Relaxed crystal structures

RbFe2F7 (P4/mbm), relaxed in r2SCAN+U:
{"group": "P4/mbm", "cell": {"a": 5.362, "c": 10.289}, "sites": [["Rb", "2c", 0, 0.5, 0.5], ["Fe", "4e", 0, 0, 0.1877], ["F", "2a", 0, 0, 0], ["F", "4e", 0, 0, 0.3711], ["F", "8k", 0.1938, 0.6938, 0.189]]}

TlFe2F7 (P4/mbm), relaxed in r2SCAN+U:
{"group": "P4/mbm", "cell": {"a": 5.347, "c": 10.304}, "sites": [["Tl", "2c", 0, 0.5, 0.5], ["Fe", "4e", 0, 0, 0.1875], ["F", "2a", 0, 0, 0], ["F", "4e", 0, 0, 0.3713], ["F", "8k", 0.1925, 0.6925, 0.1885]]}

LiFe2F7 (C2/c), relaxed in r2SCAN+U:
{"group": "C2/c", "cell": {"a": 18.823, "b": 5.316, "c": 5.394, "beta": 88.99}, "sites": [["Li", "4e", 0, -0.0052, 0.25], ["Fe", "8f", 0.1475, 0.2487, -0.0012], ["F", "4c", 0.25, 0.25, 0], ["F", "8f", 0.047, 0.1874, 0.0003], ["F", "8f", 0.1414, 0.4508, 0.2973], ["F", "8f", 0.1534, 0.945, 0.1964]]}

NaFe2F7 (C2/c), relaxed in r2SCAN+U:
{"group": "C2/c", "cell": {"a": 19.788, "b": 5.246, "c": 5.494, "beta": 83.44}, "sites": [["Na", "4e", 0, 0.8564, 0.25], ["Fe", "8f", 0.1518, 0.2476, 0.0356], ["F", "4c", 0.25, 0.25, 0], ["F", "8f", 0.0561, 0.203, 0.0647], ["F", "8f", 0.1464, 0.4481, 0.3354], ["F", "8f", 0.1565, 0.9415, 0.2295]]}

LiFe2F7 (C2/c), relaxed in PBE+U:
{"group": "C2/c", "cell": {"a": 19.11, "b": 5.417, "c": 5.493, "beta": 89.18}, "sites": [["Li", "4e", 0, 0.9964, 0.25], ["Fe", "8f", 0.1477, 0.2484, 0.9981], ["F", "4c", 0.25, 0.25, 0], ["F", "8f", 0.0477, 0.1841, -0.0003], ["F", "8f", 0.1412, 0.4596, 0.2881], ["F", "8f", 0.1541, 0.9536, 0.2041]]}
